Relaxed structures: amorphous Co60Fe28B12

A learned potential made each cell by melting and quenching, and DFT then relaxed it at 0 K.

A cell of the glass, with its volume free (12 B, 60 Co and 28 Fe atoms), relaxed in r2SCAN:
100
Lattice="10.1871 0 0 0 10.1871 0 0 0 10.1871" pbc="T T T"
B 3.825 3.757 0.171
Fe 9.533 4.424 0.313
Co 0.554 6.448 0.32
Co 1.616 3.511 0.49
Fe 3.436 1.745 0.575
Co 7.277 5.086 0.602
Co 0.543 8.776 0.616
Co 2.764 5.605 0.704
Co 1.096 1.045 0.929
Co 5.599 2.895 0.864
Co 5 5.284 0.947
Co 2.913 9.596 0.96
Co 8.58 7.111 1.178
Co 4.521 7.678 1.357
Co 7.282 1.201 1.505
B 7.619 3.393 1.638
Co 6.88 8.759 1.636
Co 9.444 2.422 1.68
Fe 5.132 0.18 1.894
Co 2.14 7.481 1.871
Fe 9.032 9.656 2.101
Fe 3.51 3.674 2.398
Co 0.989 5.029 2.38
Fe 6.49 6.533 2.382
Co 8.796 5.106 2.503
Co 0.002 7.307 2.734
Co 1.177 9.609 2.739
Co 3.095 1.005 2.766
Co 6.065 4.293 2.841
Fe 1.319 2.406 2.933
Fe 3.857 6.173 3.081
Co 3.375 8.896 3.245
Co 5.318 2.073 3.432
Co 7.762 2.548 3.49
Co 5.54 8.414 3.529
Co 7.089 0.074 3.583
Fe 8.056 7.76 3.879
Co 9.714 1.116 4.02
Fe 9.865 3.62 4.135
Co 1.85 7.338 4.302
Co 1.949 4.617 4.43
Co 7.727 4.95 4.45
Co 2.945 2.36 4.633
Fe 4.587 0.224 4.736
Co 4.456 4.286 4.683
Co 10.109 8.817 4.657
Fe 1.88 0.083 4.844
B 6.373 3.29 4.761
Co 5.684 6.365 4.763
Fe 9.865 6.145 4.871
B 3.341 5.938 5.137
Fe 3.939 7.991 5.439
Co 6.723 1.301 5.537
B 7.524 6.573 5.616
Co 8.421 10 5.574
Fe 6.436 8.708 5.692
Co 8.346 2.954 5.842
Co 4.779 2.422 6.051
Fe 0.419 1.811 6.219
B 0.609 7.724 6.231
Co 0.444 4.195 6.325
Co 6.337 4.588 6.293
Co 1.916 6.237 6.513
Fe 2.734 3.712 6.611
Co 8.772 7.725 6.65
Co 2.76 1.157 6.8
Co 4.366 5.857 6.833
Co 8.452 5.181 6.862
B 10.156 6.196 7.09
Fe 2.343 8.912 7.071
Fe 10.089 9.72 7.189
Fe 5.212 0.389 7.252
B 4.728 3.976 7.341
Fe 6.556 6.777 7.503
Co 8.26 1.172 7.628
Co 6.565 2.711 7.656
Co 4.678 8.327 7.706
B 3.056 6.966 7.884
Fe 7.166 9.287 8.002
Fe 9.31 3.341 8.107
B 10.144 1.362 8.409
Co 0.693 7.533 8.374
Co 1.61 2.548 8.464
Co 4.23 2.585 8.641
Co 0.844 5.031 8.579
Fe 3.142 4.825 8.69
Co 3.515 0.215 8.84
Fe 5.981 4.666 8.9
Co 8.703 6.106 8.93
Co 1.27 10.068 9.013
Co 4.571 6.633 9.294
Fe 6.144 1.132 9.444
Fe 8.953 8.433 9.363
Co 2.696 7.991 9.574
Co 7.833 2.828 9.831
Co 6.722 7.342 9.825
Co 9.012 0.571 9.93
B 10.155 2.375 9.901
Fe 5.153 9.162 9.859
B 7.278 9.636 10.102

A cell of the glass, with its volume free (12 B, 60 Co and 28 Fe atoms), relaxed in r2SCAN:
100
Lattice="10.1877 0 0 0 10.1877 0 0 0 10.1877" pbc="T T T"
Fe 5.196 5.519 0.025
Co 2.224 8.251 0.083
Co 6.221 9.496 0.241
Co 8.66 3.309 0.384
Co 8.46 1.03 0.646
Co 2.279 0.492 0.948
Fe 1.799 3.089 0.86
Co 4.388 1.712 0.968
Co 8.255 8.459 0.961
Co 0.226 9.553 0.979
Co 6.332 3.446 1.099
Fe 7.596 5.659 1.125
Fe 10.167 7.061 1.093
Co 1.832 5.585 1.161
Co 6.076 7.396 1.526
Fe 3.794 6.851 1.624
Co 4.204 9.324 1.588
Co 3.863 4.126 1.678
Fe 6.417 0.978 1.812
Fe 9.743 4.626 1.965
Fe 0.34 1.645 2.337
Co 2.064 8.158 2.405
Co 8.566 10.008 2.634
Co 8.208 2.377 2.721
Co 2.953 2.11 2.819
Co 5.495 5.479 2.77
Fe 8.452 7.103 2.94
Fe 6.484 9.007 3.043
Co 1.534 3.967 3.095
Fe 5.614 2.884 3.227
Co 0.674 6.423 3.237
Co 7.571 4.609 3.286
Co 2.041 0.06 3.436
Fe 4.605 0.535 3.445
Co 2.938 5.827 3.486
Co 0.127 8.753 3.582
Co 4.385 7.969 3.728
B 9.295 5.379 4.03
Co 7.115 0.913 4.227
Co 9.681 3.33 4.249
Co 9.722 0.727 4.44
Co 3.741 3.705 4.378
B 4.645 6.104 4.519
Fe 6.719 6.885 4.586
B 7.235 3.186 4.655
B 3.383 9.377 4.837
Fe 8.119 9.017 4.907
Fe 2.14 7.644 5.022
Co 1.714 2.678 5.157
Co 1.002 5.136 5.17
Co 5.746 4.607 5.346
Co 9.513 6.994 5.253
Co 3.52 1.16 5.423
Fe 5.466 9.509 5.426
Co 5.631 2.068 5.472
Co 8.225 4.724 5.674
B 10.043 8.931 5.655
Fe 1.519 0.042 5.812
Co 8.312 2.113 5.914
Co 3.328 5.443 5.914
B 0.074 1.799 5.964
Fe 5.009 7.145 6.271
B 6.806 8.172 6.293
Co 9.995 3.619 6.724
B 1.645 6.319 6.752
Fe 7.204 0.347 6.927
Co 3.803 3.112 6.857
Co 3.474 9.207 6.897
Co 9.633 0.147 7.113
Co 0.994 8.133 7.106
Fe 6.657 3.275 7.208
Co 7.193 6.097 7.217
Co 9.859 5.94 7.295
Fe 8.552 8.122 7.282
B 2.942 0.908 7.436
Fe 1.886 4.356 7.425
Co 4.966 1.069 7.516
Co 1.215 1.931 7.553
Co 4.956 5.014 7.707
B 8.571 4.392 7.89
Fe 3.305 7.018 7.915
Co 5.865 8.883 7.98
Co 8.692 2.225 8.339
B 5.509 6.814 8.333
Co 1.648 9.897 8.594
Co 1.276 6.282 8.996
Fe 10.055 8.277 9.149
Co 8.205 9.758 9.057
Co 2.803 2.061 9.168
Co 0.396 3.861 9.224
Co 7.045 4.471 9.207
Fe 6.597 1.425 9.294
Fe 4.91 3.116 9.261
Fe 3.988 10.072 9.344
Co 3.03 4.509 9.426
Co 7.16 7.315 9.422
Co 9.085 5.789 9.481
Fe 0.334 1.381 9.751
Co 4.629 7.821 9.805
B 3.104 6.441 9.937

A cell of the glass, with its volume free (12 B, 60 Co and 28 Fe atoms), relaxed in r2SCAN:
100
Lattice="10.1801 0 0 0 10.1801 0 0 0 10.1801" pbc="T T T"
Fe 6.393 4.068 0.081
Co 9.999 4.496 0.089
Co 5.106 0.425 0.389
Fe 0.984 2.104 0.923
Co 2.023 4.365 0.946
Co 0.879 8.662 0.854
Co 3.103 6.468 1.006
Co 8.197 5.591 1.067
Co 5.53 6.032 1.108
Co 5.993 8.566 1.246
Fe 3.611 8.826 1.154
Fe 3.444 1.703 1.437
Co 8.31 2.857 1.495
Co 4.257 3.999 1.614
Co 0.656 6.349 1.647
Fe 5.873 2.18 1.738
Co 7.366 0.264 1.758
Co 9.809 0.331 1.83
Co 8.479 8.094 1.803
Co 0.079 3.939 2.3
Co 1.977 0.123 2.486
Fe 6.685 4.285 2.642
Co 2.326 7.807 2.831
B 8.687 1.543 2.936
Co 6.829 6.728 2.861
Fe 4.579 0.036 2.995
Fe 2.221 3.011 3.082
Co 2.477 5.474 3.067
Fe 4.588 7.566 3.145
Fe 9.12 5.779 3.247
Co 0.106 8.477 3.162
Co 4.662 2.691 3.731
Co 6.563 9.099 3.662
Co 6.843 1.54 3.79
Co 0.316 1.843 3.845
Co 4.874 5.209 3.79
Fe 8.596 3.326 4.05
B 0.712 10.139 4.087
Fe 8.782 10.054 4.131
Co 0.614 4.357 4.474
Co 0.888 6.761 4.464
Fe 8.319 7.613 4.483
Fe 2.753 1.01 4.614
Co 7.311 5.22 4.787
Co 2.075 8.896 4.843
Co 3.064 4.153 4.959
Co 3.274 6.567 5.143
Co 5.927 7.192 5.107
Fe 5.312 0.712 5.273
B 9.524 6.067 5.525
Co 4.353 8.791 5.562
Co 8.452 1.659 5.739
Co 6.505 3.149 5.662
Fe 0.587 0.37 6.137
Co 1.229 2.746 6.098
Co 9.763 8.4 6.122
Fe 7.258 9.326 6.103
Fe 4.158 2.587 6.225
Fe 9.113 4.171 6.304
Fe 5.158 5.268 6.27
Co 1.361 5.313 6.377
Co 7.766 6.516 6.632
B 2.584 1.226 6.695
Fe 1.779 7.61 6.836
B 7.03 4.602 7.077
Co 6.396 1.257 7.24
B 5.164 9.739 7.237
B 9.736 2.144 7.279
Co 2.909 9.578 7.338
Co 3.174 4.507 7.41
Co 5.959 7.848 7.449
Co 10.02 6.446 7.649
B 2.597 2.625 7.659
Co 3.857 6.871 7.663
Co 8.814 0.334 7.751
Co 7.926 2.94 7.885
Co 5.409 3.378 8.108
Co 8.413 8.156 8.114
Fe 0.602 3.728 8.243
Fe 1.213 1.25 8.314
Fe 4.247 1.181 8.419
Co 6.028 5.8 8.536
Co 0.529 9.011 8.476
Fe 8.303 5.283 8.702
Co 6.676 9.708 8.852
Co 1.709 5.677 9.037
Co 4.48 8.942 9.042
Co 2.391 7.848 9.335
Co 2.912 2.955 9.543
Fe 4.05 5.061 9.537
Co 9.381 1.849 9.55
Fe 6.934 1.727 9.674
B 4.747 7.127 9.727
B 8.322 3.52 9.773
Fe 2.45 0.118 9.915
Co 9.7 7.069 9.894
Co 7.172 7.318 9.907
B 0.345 0.255 10.026
B 4.865 2.587 10.062
Co 8.692 9.507 10.075

A cell of the glass, with its volume free (12 B, 60 Co and 28 Fe atoms), relaxed in r2SCAN:
100
Lattice="10.2004 0 0 0 10.2004 0 0 0 10.2004" pbc="T T T"
Co 2.59 4.788 0.025
Fe 2.514 7.241 0.113
Co 4.819 6.159 0.252
Fe 7.844 8.183 0.322
Co 2.454 2.462 0.426
Co 8.761 5.546 0.424
Co 4.567 0.79 0.586
B 6.901 6.335 0.602
Co 4.505 3.61 0.722
B 8.408 1.446 0.753
Co 9.427 9.858 0.761
Co 1.964 9.787 0.853
Co 10.14 7.614 1.041
Co 0.476 1.69 1.323
Fe 6.547 2.406 1.342
Co 8.757 3.413 1.445
Co 0.835 5.449 1.543
Co 4.004 8.52 1.461
Fe 6.742 10.088 1.6
B 8.145 6.825 2.007
Fe 6.015 7.494 2.026
B 2.3 1.34 2.108
B 3.972 2.097 2.155
Fe 6.648 5.023 2.212
Fe 3.533 5.753 2.182
Co 2.459 3.497 2.565
Fe 2.017 7.69 2.602
Co 8.945 1.121 2.774
Co 8.334 8.874 2.801
Fe 0.638 9.684 2.755
Co 3.544 0.052 2.961
Co 0.13 3.327 3.111
Co 8.889 5.16 3.137
Co 5.613 1.29 3.21
Co 5.003 3.644 3.186
Co 9.933 7.354 3.4
Co 7.636 3.033 3.457
Co 5.94 9.039 3.694
Fe 1.267 5.405 3.842
Co 1.332 1.475 3.927
B 3.341 4.54 4.025
Co 4.988 6.193 3.993
Co 7.37 6.953 4
Co 3.785 8.161 4.162
Co 7.488 0.438 4.433
Co 3.664 2.086 4.493
Co 6.635 4.876 4.747
Co 9.398 2.145 4.949
B 10.149 4.224 4.95
Co 10.093 9.79 4.993
Co 2.326 9.907 4.963
Co 1.32 7.751 5.075
Co 3.005 6.167 5.246
Co 9.338 6.168 5.239
Co 4.821 0.192 5.336
Co 6.441 2.475 5.27
Fe 1.912 3.412 5.398
Fe 8.177 8.556 5.533
Co 4.506 4.086 5.577
Co 8.367 4.089 5.835
Fe 5.795 8.258 5.962
B 8.729 0.548 6.059
Co 0.947 5.348 6.512
B 0.022 3.417 6.591
Fe 5.03 6.097 6.626
Co 7.517 6.388 6.616
Co 3.545 8.627 6.569
Fe 2.879 1.128 6.742
Fe 6.812 0.385 6.797
Fe 0.476 1.317 6.79
B 2.998 4.878 6.813
Co 5.096 2.152 6.947
B 3.409 3.195 7.013
Fe 10.125 7.488 6.978
Co 1.384 9.328 7.119
Co 8.284 2.169 7.249
Fe 6.575 4.133 7.375
Fe 2.394 6.835 7.744
Fe 9.075 9.64 7.768
Fe 9.143 4.839 8.036
Co 6.993 8.492 7.993
Fe 1.734 3.681 8.133
Co 4.966 10.127 8.083
B 9.993 2.84 8.233
Co 4.585 7.46 8.418
Fe 4.373 4.549 8.509
Co 3.658 2.112 8.81
Co 6.635 6.306 8.785
Co 8.889 7.142 8.801
Co 1.625 0.919 9.005
Co 3.061 9.294 8.999
Fe 5.926 2.216 9.086
Co 9.645 1.142 9.249
Fe 0.654 8.616 9.219
Co 0.704 5.98 9.27
Co 7.295 0.376 9.463
Fe 8.22 2.976 9.457
Co 6.559 4.408 10.037
Fe 5.574 8.793 9.987
Co 0.336 3.644 10.075
